Relaxed structures from a DFT study of P substituting for Co at the coincidence interface of Si-terminated CoSi2(111) with Ru(0001)

They can include metastable forms and reference structures, such as a clean host or a free molecule. Learned potentials proposed many of the starting structures, and made any amorphous part.

A periodic cell (Co34PRu52Si70), relaxed in r2SCAN with the first 34 atoms held:
157
Lattice="9.3964 3.255 0 -7.5171 6.51 0 5.6379 -1.085 23.7908" pbc="T T T"
Ru 3.912 2.855 18.976
Ru 2.38 4.944 18.976
Ru 4.955 5.226 18.976
Ru 8.289 0.727 19.127
Ru 1.214 2.445 19.085
Ru 6.659 3.095 19.085
Ru 12.126 3.571 19.127
Ru 7.745 5.472 19.127
Ru 3.374 7.486 19.085
Ru 5.478 0.576 19.239
Ru -0.377 4.727 19.239
Ru 6.146 7.722 19.239
Ru 9.387 3.257 19.702
Si 7.393 1.989 21.032
Si 11.482 2.164 21.032
Si -1.889 5.427 21.043
Si 9.285 5.617 21.032
Si 3.792 1.95 21.06
Si 1.656 5.5 21.06
Si 5.798 5.575 21.06
Co 3.749 4.342 21.362
Co 9.461 1.158 21.522
Co 7.531 4.242 21.522
Co 11.167 4.371 21.522
Co 5.596 1.034 21.928
Co -0.04 4.396 21.928
Co 5.69 7.596 21.928
Si 1.897 3.27 22.482
Si 5.603 3.274 22.482
Si 9.387 3.257 22.494
Si 3.747 6.482 22.482
Si 7.528 0.05 22.628
Si 13.093 3.25 22.628
Si 7.539 6.47 22.628
Si -1.889 5.428 0.12
Si 3.77 2.185 0.166
Si 1.87 5.404 0.168
Si 5.607 5.44 0.167
Si -0.011 2.174 0.362
Si -5.646 5.428 0.362
Si -0.01 8.682 0.362
Co 3.748 4.341 0.948
Co -3.723 4.33 0.969
Co -0.023 4.388 0.969
Co -1.921 7.563 0.969
Co 1.913 1.111 1.07
Co 7.464 4.367 1.071
Co 1.869 7.548 1.07
Si 5.595 3.234 1.771
Si -1.875 3.283 1.806
Si 1.865 3.296 1.772
Si 9.386 3.257 1.802
Si -3.753 6.484 1.805
Si -0.041 6.511 1.806
Si 3.784 6.493 1.771
Si 1.881 1.088 3.349
Si -3.767 4.343 3.298
Si -0.009 4.345 3.298
Si 3.75 4.343 3.264
Si 7.503 4.354 3.349
Si -1.89 7.598 3.298
Si 1.864 7.59 3.349
Co -1.895 3.273 4.101
Co 1.885 3.264 4.059
Co 5.615 3.267 4.058
Co 9.387 3.258 4.078
Co -3.752 6.51 4.1
Co -0.019 6.5 4.102
Co 3.747 6.495 4.058
Si -0.007 2.181 4.804
Si 7.497 2.17 4.803
Si 3.754 8.674 4.804
Si 3.756 2.171 4.862
Si -1.889 5.426 4.891
Si 1.866 5.42 4.862
Si 5.625 5.432 4.86
Si 1.88 3.25 6.333
Si 5.632 3.271 6.333
Si 3.738 6.51 6.333
Si -1.92 3.282 6.388
Si 9.389 3.258 6.353
Si -3.73 6.531 6.388
Si -0.012 6.473 6.388
Co 7.466 2.144 7.085
Co -0.012 2.223 7.085
Co 3.797 8.661 7.085
Co 3.783 2.207 7.207
Co -1.888 5.428 7.228
Co 1.884 5.382 7.206
Co 5.584 5.44 7.205
Si 1.86 1.09 7.804
Si 3.75 4.343 7.801
Si 7.511 4.333 7.801
Si 1.877 7.604 7.803
Si 5.615 1.071 8.01
Si -0.016 4.362 8.009
Si 5.65 7.593 8.009
Si 7.52 2.123 9.302
Si -0.056 2.188 9.301
Si 3.788 8.715 9.302
Si 3.754 2.15 9.485
Si -1.888 5.428 9.496
Si 1.847 5.436 9.482
Si 5.648 5.444 9.482
Co 1.811 1.088 10.032
Co 7.536 4.29 10.03
Co 1.902 7.647 10.032
Co 5.553 1.026 10.459
Co -0.024 4.44 10.459
Co 5.722 7.56 10.458
Si 9.386 3.256 10.929
Si 3.524 0.015 10.961
P 3.748 4.337 10.959
Si 7.609 6.308 10.962
Si 0.118 6.7 10.963
Si 1.458 2.925 11.104
Si 6.116 3.069 11.099
Si 3.67 7.022 11.095
Ru -1.89 5.432 12.266
Ru 1.346 0.952 12.755
Ru 7.882 3.959 12.752
Ru 2.014 8.115 12.753
Ru 4.122 1.178 12.931
Ru 6.738 1.403 12.887
Ru -0.295 3.225 12.89
Ru 0.821 5.599 12.933
Ru 6.302 6.25 12.932
Ru 4.798 8.399 12.887
Ru 2.538 3.45 13.015
Ru 5.126 3.743 13.013
Ru 3.579 5.839 13.016
Ru 2.735 0.249 14.935
Ru 6.7 3.012 14.949
Ru 9.386 3.256 14.881
Ru 7.799 5.509 14.936
Ru 0.713 7.265 14.936
Ru 3.424 7.563 14.949
Ru 5.505 0.445 14.981
Ru 1.124 2.449 14.95
Ru 3.924 2.699 15.038
Ru -0.502 4.77 14.985
Ru 2.241 5.01 15.041
Ru 5.083 5.313 15.039
Ru 6.246 7.813 14.982
Ru 2.416 3.374 16.972
Ru 5.253 3.673 16.971
Ru 3.576 5.983 16.972
Ru 4.072 1.121 17.066
Ru 6.793 1.423 17.083
Ru 9.508 1.726 17.053
Ru -0.303 3.165 17.083
Ru 7.996 3.917 17.051
Ru 10.651 4.128 17.054
Ru -1.89 5.428 17.139
Ru 0.796 5.674 17.065
Ru 6.375 6.234 17.064
Ru 4.754 8.441 17.083

A periodic cell (Co34PRu52Si70), relaxed in r2SCAN with the first 34 atoms held:
157
Lattice="9.3964 3.255 0 -7.5171 6.51 0 5.6379 -1.085 23.7908" pbc="T T T"
Ru 3.912 2.855 18.976
Ru 2.38 4.944 18.976
Ru 4.955 5.226 18.976
Ru 8.289 0.727 19.127
Ru 1.214 2.445 19.085
Ru 6.659 3.095 19.085
Ru 12.126 3.571 19.127
Ru 7.745 5.472 19.127
Ru 3.374 7.486 19.085
Ru 5.478 0.576 19.239
Ru -0.377 4.727 19.239
Ru 6.146 7.722 19.239
Ru 9.387 3.257 19.702
Si 7.393 1.989 21.032
Si 11.482 2.164 21.032
Si -1.889 5.427 21.043
Si 9.285 5.617 21.032
Si 3.792 1.95 21.06
Si 1.656 5.5 21.06
Si 5.798 5.575 21.06
Co 3.749 4.342 21.362
Co 9.461 1.158 21.522
Co 7.531 4.242 21.522
Co 11.167 4.371 21.522
Co 5.596 1.034 21.928
Co -0.04 4.396 21.928
Co 5.69 7.596 21.928
Si 1.897 3.27 22.482
Si 5.603 3.274 22.482
Si 9.387 3.257 22.494
Si 3.747 6.482 22.482
Si 7.528 0.05 22.628
Si 13.093 3.25 22.628
Si 7.539 6.47 22.628
Si -1.897 5.425 0.122
Si 3.764 2.183 0.17
Si 1.863 5.4 0.171
Si 5.599 5.435 0.172
Si -0.02 2.172 0.366
Si -5.654 5.428 0.364
Si -0.016 8.675 0.365
Co -3.734 4.325 0.97
Co 3.738 4.336 0.961
Co -0.034 4.386 0.972
Co -1.93 7.559 0.971
Co 1.9 1.112 1.074
Co 7.456 4.359 1.075
Co 1.864 7.544 1.075
Si 5.585 3.227 1.779
Si -1.886 3.277 1.808
Si 1.85 3.294 1.782
Si 9.376 3.251 1.809
Si -3.766 6.48 1.802
Si -0.049 6.509 1.812
Si 3.773 6.489 1.786
Si -3.782 4.335 3.3
Si -0.034 4.341 3.305
Si 3.727 4.33 3.286
Si -1.909 7.593 3.301
Si 1.857 1.08 3.354
Si 7.486 4.339 3.36
Si 1.858 7.578 3.359
Co 9.37 3.247 4.088
Co -1.918 3.257 4.102
Co 1.849 3.257 4.074
Co 5.597 3.254 4.072
Co -3.776 6.502 4.092
Co -0.036 6.5 4.104
Co 3.745 6.481 4.082
Si -0.03 2.171 4.833
Si 7.477 2.16 4.832
Si 3.74 8.659 4.817
Si 3.723 2.165 4.86
Si -1.91 5.422 4.873
Si 1.85 5.415 4.869
Si 5.605 5.413 4.894
Si 1.844 3.247 6.366
Si 9.374 3.231 6.354
Si -1.952 3.277 6.378
Si 5.564 3.255 6.353
Si -3.771 6.517 6.378
Si -0.033 6.479 6.392
Si 3.735 6.469 6.375
Co -0.074 2.192 7.138
Co 7.434 2.158 7.131
Co 3.759 8.646 7.103
Co 3.731 2.19 7.191
Co -1.922 5.409 7.197
Co 1.863 5.387 7.194
Co 5.589 5.399 7.272
Si 7.488 4.312 7.726
Si 1.837 1.066 7.811
Si 1.852 7.585 7.821
Si 5.552 1.051 7.958
Si 3.701 4.32 8.031
Si -0.032 4.376 7.965
Si 5.615 7.587 7.983
Si 7.438 2.007 9.33
Si 0.009 2.252 9.335
Si 3.762 8.676 9.336
Si 3.687 2.175 9.468
Si -1.923 5.401 9.457
Si 1.869 5.407 9.489
Si 5.475 5.467 9.514
Co 1.755 1.078 10.045
Co 1.831 7.653 10.056
P 7.5 4.233 10.248
Co 5.558 0.997 10.373
Co -0.05 4.355 10.385
Co 5.671 7.561 10.432
Co 3.744 4.367 10.603
Si 1.721 3.099 10.947
Si 3.503 0.017 10.96
Si 5.606 3.061 10.982
Si 7.558 6.463 11.032
Si 0.066 6.612 10.951
Si 3.625 6.764 10.964
Si 9.524 3.161 11.051
Ru -1.885 5.451 12.266
Ru 7.841 3.981 12.65
Ru 1.398 0.992 12.767
Ru 2.036 8.063 12.789
Ru 4.134 1.206 12.904
Ru 6.743 1.438 12.854
Ru -0.235 3.211 12.87
Ru 0.838 5.6 12.925
Ru 6.266 6.248 12.946
Ru 4.767 8.376 12.875
Ru 2.549 3.467 13.028
Ru 3.592 5.837 13.04
Ru 5.135 3.769 13.052
Ru 2.755 0.251 14.921
Ru 5.517 0.453 14.95
Ru 1.119 2.454 14.948
Ru 6.728 3.017 14.929
Ru 9.394 3.265 14.881
Ru 7.808 5.508 14.91
Ru 0.699 7.268 14.926
Ru 3.925 2.703 15.032
Ru -0.498 4.763 14.959
Ru 2.248 5.019 15.04
Ru 3.434 7.571 14.958
Ru 6.238 7.829 14.973
Ru 5.084 5.319 15.062
Ru 2.416 3.376 16.969
Ru 5.263 3.665 16.971
Ru 7.995 3.925 17.042
Ru 10.66 4.135 17.048
Ru 3.575 5.99 16.978
Ru 4.077 1.117 17.058
Ru 6.793 1.425 17.081
Ru 9.504 1.725 17.051
Ru -0.302 3.166 17.084
Ru -1.884 5.433 17.13
Ru 0.793 5.673 17.057
Ru 6.386 6.242 17.061
Ru 4.757 8.445 17.084

A periodic cell (Co34PRu52Si70), relaxed in r2SCAN with the first 34 atoms held:
157
Lattice="9.3964 3.255 0 -7.5171 6.51 0 5.6379 -1.085 23.7908" pbc="T T T"
Ru 3.912 2.855 18.976
Ru 2.38 4.944 18.976
Ru 4.955 5.226 18.976
Ru 8.289 0.727 19.127
Ru 1.214 2.445 19.085
Ru 6.659 3.095 19.085
Ru 12.126 3.571 19.127
Ru 7.745 5.472 19.127
Ru 3.374 7.486 19.085
Ru 5.478 0.576 19.239
Ru -0.377 4.727 19.239
Ru 6.146 7.722 19.239
Ru 9.387 3.257 19.702
Si 7.393 1.989 21.032
Si 11.482 2.164 21.032
Si -1.889 5.427 21.043
Si 9.285 5.617 21.032
Si 3.792 1.95 21.06
Si 1.656 5.5 21.06
Si 5.798 5.575 21.06
Co 3.749 4.342 21.362
Co 9.461 1.158 21.522
Co 7.531 4.242 21.522
Co 11.167 4.371 21.522
Co 5.596 1.034 21.928
Co -0.04 4.396 21.928
Co 5.69 7.596 21.928
Si 1.897 3.27 22.482
Si 5.603 3.274 22.482
Si 9.387 3.257 22.494
Si 3.747 6.482 22.482
Si 7.528 0.05 22.628
Si 13.093 3.25 22.628
Si 7.539 6.47 22.628
Si -1.918 5.423 0.122
Si 3.743 2.178 0.169
Si 1.839 5.396 0.169
Si 5.578 5.433 0.166
Si -0.052 2.167 0.362
Si -5.689 5.424 0.366
Si -0.048 8.673 0.36
Co -3.765 4.324 0.961
Co 3.714 4.331 0.954
Co -0.062 4.38 0.973
Co -1.956 7.557 0.973
Co 1.871 1.106 1.068
Co 7.423 4.358 1.072
Co 1.826 7.538 1.072
Si 5.553 3.225 1.784
Si 9.338 3.247 1.795
Si -1.925 3.274 1.806
Si 1.82 3.287 1.772
Si -3.797 6.476 1.798
Si -0.086 6.501 1.823
Si 3.74 6.482 1.766
Si 1.793 1.073 3.345
Si -3.849 4.326 3.287
Si -0.095 4.33 3.301
Si 3.667 4.322 3.274
Si 7.408 4.341 3.35
Si -1.973 7.586 3.302
Si 1.762 7.563 3.352
Co 3.657 6.473 4.05
Co 1.793 3.247 4.062
Co 5.524 3.25 4.082
Co 9.286 3.24 4.065
Co -1.99 3.258 4.102
Co -3.84 6.494 4.087
Co -0.124 6.476 4.128
Si 7.4 2.15 4.814
Si -0.099 2.161 4.795
Si 3.655 8.654 4.758
Si 3.658 2.155 4.864
Si -1.997 5.406 4.915
Si 1.767 5.397 4.867
Si 5.522 5.412 4.876
Si 9.219 3.245 6.335
Si 3.589 6.46 6.331
Si -2.046 3.243 6.379
Si 1.774 3.23 6.351
Si 5.489 3.267 6.372
Si -0.156 6.427 6.42
Si -3.869 6.518 6.363
Co 3.606 8.656 7.006
Co 7.323 2.111 7.097
Co -0.155 2.201 7.073
Co 3.659 2.17 7.204
Co 1.75 5.347 7.207
Co 5.443 5.441 7.241
Co -2.062 5.374 7.289
Si 1.723 1.067 7.765
Si 7.379 4.302 7.804
Si 1.724 7.569 7.788
Si 5.425 7.602 7.803
Si 5.479 1.036 8.014
Si -0.149 4.322 8.014
Si 3.604 4.303 8.036
Si 3.58 8.693 9.229
Si -0.136 2.136 9.292
Si 7.361 2.05 9.35
Si 3.648 2.186 9.487
Si 1.751 5.332 9.49
Si 5.483 5.257 9.478
Si -2.027 5.353 9.557
Co 1.705 1.028 9.994
Co 7.42 4.205 10.032
Co 1.781 7.604 10.03
Co -0.15 4.341 10.436
Co 5.437 0.931 10.454
Co 3.66 4.317 10.611
P 5.728 7.36 10.848
Si 5.713 3.09 10.921
Si 9.311 3.215 10.928
Si -0.02 6.6 10.939
Si 3.488 6.649 10.905
Si 3.386 0.102 11.009
Si 1.607 3.024 10.96
Si 7.763 6.017 11.149
Ru 1.393 0.944 12.707
Ru 2.039 8.102 12.746
Ru 7.899 3.968 12.756
Ru -1.796 5.474 12.782
Ru 4.805 8.358 12.799
Ru 4.161 1.221 12.937
Ru 6.756 1.445 12.875
Ru -0.184 3.222 12.927
Ru 0.872 5.605 12.908
Ru 2.571 3.463 12.999
Ru 5.15 3.738 13.021
Ru 3.638 5.827 13.024
Ru 6.336 6.237 12.967
Ru 2.762 0.239 14.926
Ru 1.169 2.433 14.944
Ru 6.732 3.018 14.949
Ru 9.419 3.258 14.86
Ru 0.74 7.274 14.915
Ru 3.456 7.571 14.94
Ru 5.534 0.472 14.966
Ru 3.94 2.719 15.03
Ru -0.459 4.775 14.968
Ru 2.272 5.011 15.023
Ru 7.842 5.503 14.966
Ru 6.257 7.829 14.973
Ru 5.111 5.302 15.052
Ru 9.521 1.723 17.046
Ru 2.428 3.38 16.97
Ru 5.272 3.667 16.978
Ru 10.677 4.129 17.046
Ru 3.591 5.987 16.968
Ru 4.082 1.126 17.055
Ru 6.811 1.432 17.08
Ru -0.275 3.169 17.081
Ru 8.02 3.911 17.064
Ru 0.817 5.68 17.052
Ru 6.39 6.243 17.061
Ru 4.765 8.44 17.078
Ru -1.876 5.433 17.15

A slab (Co34PRu52Si70), relaxed in r2SCAN with the first 34 atoms held:
157
Lattice="9.3964 3.255 0 -7.5171 6.51 0 0 0 34.78" pbc="T T F"
Ru 3.912 2.855 12.574
Ru 2.38 4.944 12.574
Ru 4.955 5.226 12.574
Ru -1.651 2.217 12.725
Ru 1.214 2.445 12.683
Ru 6.659 3.095 12.683
Ru -4.788 6.826 12.725
Ru 0.772 7.237 12.725
Ru 3.374 7.486 12.683
Ru -3.25 4.467 12.837
Ru -0.377 4.727 12.837
Ru -2.039 7.086 12.837
Ru 9.387 3.257 13.3
Si -0.111 2.362 14.631
Si -5.432 5.419 14.631
Si -1.889 5.427 14.641
Si -0.124 8.499 14.631
Si 3.792 1.951 14.658
Si 1.656 5.5 14.658
Si 5.798 5.575 14.658
Co 3.749 4.342 14.96
Co 1.771 1.116 15.12
Co 7.531 4.242 15.12
Co 1.944 7.668 15.12
Co -3.706 4.341 15.526
Co -0.04 4.396 15.526
Co -1.921 7.544 15.526
Si 1.897 3.27 16.08
Si 5.603 3.274 16.08
Si 9.387 3.257 16.092
Si 3.747 6.482 16.08
Si -1.857 3.215 16.226
Si -3.821 6.505 16.226
Si 0.011 6.56 16.226
P 3.749 4.338 4.747
Ru 2.466 3.421 6.434
Ru 5.188 3.689 6.432
Ru 3.597 5.913 6.432
Ru 1.297 0.913 6.509
Ru -3.007 2.967 6.514
Ru -0.312 3.17 6.523
Ru 7.948 3.932 6.507
Ru -4.631 5.188 6.523
Ru -1.887 5.425 6.524
Ru 0.798 5.688 6.514
Ru -3.459 7.624 6.514
Ru -0.72 7.921 6.523
Ru 2.006 8.179 6.509
Ru -1.595 2.251 8.538
Ru 1.113 2.476 8.539
Ru 3.913 2.733 8.508
Ru 6.684 2.99 8.539
Ru 9.386 3.256 8.528
Ru 2.276 5.003 8.508
Ru 5.06 5.283 8.509
Ru -4.783 6.758 8.537
Ru 0.713 7.266 8.537
Ru 3.452 7.558 8.539
Ru -3.19 4.535 8.562
Ru -0.467 4.745 8.562
Ru -2.01 6.999 8.562
Ru 2.433 3.394 10.531
Ru 5.228 3.676 10.532
Ru 3.586 5.957 10.532
Ru -3.043 2.961 10.638
Ru 0.825 5.663 10.639
Ru -3.448 7.661 10.638
Ru 1.264 0.893 10.664
Ru -0.298 3.17 10.683
Ru 7.978 3.916 10.665
Ru -4.64 5.178 10.683
Ru -1.889 5.429 10.723
Ru -0.73 7.934 10.684
Ru 2.004 8.219 10.664
Si 3.75 4.34 17.514
Si 1.849 1.096 17.562
Si 7.509 4.317 17.563
Si 1.891 7.608 17.563
Si -3.766 4.336 17.753
Si -0.007 4.344 17.753
Si -1.891 7.596 17.753
Co 1.918 3.241 18.367
Co 5.616 3.302 18.368
Co 9.388 3.254 18.354
Co 3.716 6.475 18.368
Co -1.883 3.207 18.472
Co -3.811 6.53 18.472
Co 0.032 6.537 18.472
Si 0.029 2.154 19.177
Si 3.767 2.19 19.207
Si -5.677 5.399 19.178
Si -1.887 5.424 19.208
Si 1.882 5.396 19.206
Si 5.602 5.428 19.207
Si -0.015 8.718 19.178
Si 1.879 3.251 20.706
Si 5.63 3.258 20.706
Si 3.748 6.503 20.706
Si 1.873 9.762 20.685
Si -1.885 3.25 20.759
Si -3.767 6.507 20.759
Si -0.005 6.51 20.759
Co 0.003 2.157 21.471
Co 3.753 2.172 21.502
Co -5.657 5.417 21.471
Co -1.886 5.421 21.494
Co 1.877 5.417 21.501
Co 5.627 5.42 21.503
Co -0.005 8.688 21.472
Si -3.773 4.336 22.248
Si -0.004 4.328 22.248
Si -1.883 7.596 22.249
Si 1.874 1.076 22.253
Si 3.751 4.335 22.25
Si 7.513 4.338 22.255
Si 1.868 7.59 22.254
Si 0.006 2.167 23.767
Si 3.742 2.154 23.804
Si -5.645 5.407 23.767
Si -1.884 5.418 23.79
Si 1.872 5.431 23.804
Si 5.646 5.412 23.805
Si -0.014 8.681 23.766
Co -3.769 4.335 24.55
Co -0.006 4.325 24.549
Co 3.754 4.332 24.546
Co 1.86 1.054 24.568
Co 7.541 4.33 24.571
Co -1.878 7.591 24.55
Co 1.862 7.61 24.569
Si 1.884 3.242 25.318
Si -1.892 3.256 25.326
Si 5.633 3.256 25.32
Si -3.75 6.502 25.325
Si -0.009 6.488 25.327
Si 3.746 6.494 25.319
Si 1.876 9.755 25.333
Si -3.753 4.323 26.842
Si -0.004 4.342 26.841
Si 3.755 4.329 26.85
Si -1.895 7.58 26.842
Si 1.844 1.039 26.851
Si 7.559 4.324 26.853
Si 1.858 7.634 26.855
Co -1.887 3.216 27.621
Co 1.891 3.177 27.611
Co 5.685 3.292 27.613
Co -3.788 6.517 27.62
Co 0.022 6.511 27.62
Co 3.689 6.517 27.611
Si 3.826 2.19 28.249
Si 1.865 5.339 28.248
Si -0.001 2.285 28.272
Si -5.538 5.349 28.269
Si -1.885 5.416 28.261
Si 5.572 5.463 28.25
Si -0.114 8.608 28.273

A slab (Co34PRu52Si70), relaxed in r2SCAN with the first 34 atoms held:
157
Lattice="9.3964 3.255 0 -7.5171 6.51 0 0 0 34.78" pbc="T T F"
Ru 3.912 2.855 12.574
Ru 2.38 4.944 12.574
Ru 4.955 5.226 12.574
Ru -1.651 2.217 12.725
Ru 1.214 2.445 12.683
Ru 6.659 3.095 12.683
Ru -4.788 6.826 12.725
Ru 0.772 7.237 12.725
Ru 3.374 7.486 12.683
Ru -3.25 4.467 12.837
Ru -0.377 4.727 12.837
Ru -2.039 7.086 12.837
Ru 9.387 3.257 13.3
Si -0.111 2.362 14.631
Si -5.432 5.419 14.631
Si -1.889 5.427 14.641
Si -0.124 8.499 14.631
Si 3.792 1.951 14.658
Si 1.656 5.5 14.658
Si 5.798 5.575 14.658
Co 3.749 4.342 14.96
Co 1.771 1.116 15.12
Co 7.531 4.242 15.12
Co 1.944 7.668 15.12
Co -3.706 4.341 15.526
Co -0.04 4.396 15.526
Co -1.921 7.544 15.526
Si 1.897 3.27 16.08
Si 5.603 3.274 16.08
Si 9.387 3.257 16.092
Si 3.747 6.482 16.08
Si -1.857 3.215 16.226
Si -3.821 6.505 16.226
Si 0.011 6.56 16.226
Ru 1.298 0.908 6.505
Ru -3.039 2.942 6.517
Ru -0.306 3.17 6.52
Ru 2.449 3.412 6.503
Ru 5.206 3.676 6.503
Ru 7.95 3.931 6.504
Ru -4.631 5.182 6.52
Ru -1.886 5.424 6.523
Ru 0.841 5.67 6.517
Ru 3.6 5.932 6.503
Ru -3.463 7.665 6.517
Ru -0.722 7.922 6.518
Ru 2.006 8.181 6.504
Ru -1.592 2.255 8.539
Ru 1.123 2.482 8.517
Ru 3.912 2.736 8.513
Ru 6.674 2.993 8.517
Ru 9.388 3.256 8.533
Ru 2.28 5.003 8.514
Ru 5.059 5.282 8.514
Ru -4.779 6.754 8.539
Ru 0.709 7.266 8.538
Ru 3.455 7.546 8.517
Ru -3.184 4.533 8.562
Ru -0.466 4.749 8.562
Ru -2.012 6.995 8.561
Ru 2.43 3.393 10.542
Ru 5.231 3.674 10.542
Ru 3.588 5.96 10.542
Ru -3.04 2.961 10.634
Ru 0.824 5.663 10.634
Ru -3.447 7.659 10.634
Ru 1.266 0.893 10.66
Ru -0.296 3.167 10.681
Ru 7.978 3.916 10.661
Ru -4.642 5.178 10.681
Ru -1.888 5.428 10.723
Ru -0.728 7.937 10.682
Ru 2.003 8.217 10.66
Si 3.749 4.342 17.512
Si 1.85 1.098 17.565
Si 7.508 4.319 17.565
Si 1.89 7.608 17.565
Si -3.767 4.338 17.755
Si -0.007 4.344 17.755
Si -1.892 7.596 17.755
Co 1.918 3.244 18.366
Co 5.613 3.303 18.366
Co 9.386 3.256 18.352
Co 3.715 6.475 18.367
Co -1.885 3.208 18.472
Co -3.811 6.531 18.473
Co 0.03 6.538 18.473
Si 0.029 2.156 19.173
Si 3.765 2.194 19.205
Si -5.68 5.399 19.173
Si -1.889 5.425 19.209
Si 1.882 5.398 19.204
Si 5.6 5.428 19.205
Si -0.018 8.722 19.173
Si 1.876 3.255 20.705
Si 5.627 3.259 20.706
Si 9.389 3.254 20.684
Si 3.748 6.505 20.705
Si -1.886 3.254 20.76
Si -3.769 6.51 20.76
Si -0.008 6.512 20.76
Co -0.001 2.161 21.466
Co 3.749 2.174 21.502
Co -5.657 5.421 21.467
Co -1.888 5.425 21.497
Co 1.874 5.423 21.502
Co 5.626 5.422 21.503
Co -0.005 8.69 21.467
Si 1.872 1.081 22.264
Si -3.773 4.338 22.254
Si -0.005 4.332 22.253
Si 3.75 4.339 22.261
Si 7.511 4.341 22.266
Si -1.885 7.599 22.254
Si 1.868 7.593 22.266
Si 0 2.184 23.756
Si 3.741 2.164 23.805
Si -5.635 5.412 23.757
Si -1.886 5.424 23.788
Si 1.873 5.437 23.805
Si 5.642 5.416 23.805
Si -0.024 8.679 23.756
Co 1.849 1.064 24.588
Co -3.774 4.343 24.557
Co -0.008 4.33 24.556
Co 3.751 4.339 24.558
Co 7.54 4.328 24.589
Co -1.878 7.599 24.557
Co 1.866 7.625 24.589
Si 9.39 3.254 25.231
Si -1.89 3.269 25.332
Si 1.875 3.266 25.334
Si 5.618 3.253 25.335
Si -3.752 6.505 25.331
Si -0.02 6.498 25.331
Si 3.758 6.5 25.335
Si 1.949 1.115 26.834
Si -3.745 4.329 26.837
Si -0.009 4.359 26.837
Si 7.446 4.388 26.834
Si 1.862 7.512 26.835
Si -1.903 7.58 26.836
Si 3.752 4.338 26.866
Co -1.886 3.227 27.642
Co 1.874 3.201 27.645
Co 5.676 3.28 27.645
Co -3.787 6.521 27.64
Co 0.015 6.521 27.64
Co 3.707 6.533 27.645
P 9.39 3.253 27.996
Si 3.812 2.197 28.269
Si -1.886 5.423 28.273
Si 1.869 5.357 28.269
Si 5.577 5.461 28.269
Si -0.009 2.351 28.401
Si -5.483 5.335 28.402
Si -0.163 8.583 28.401
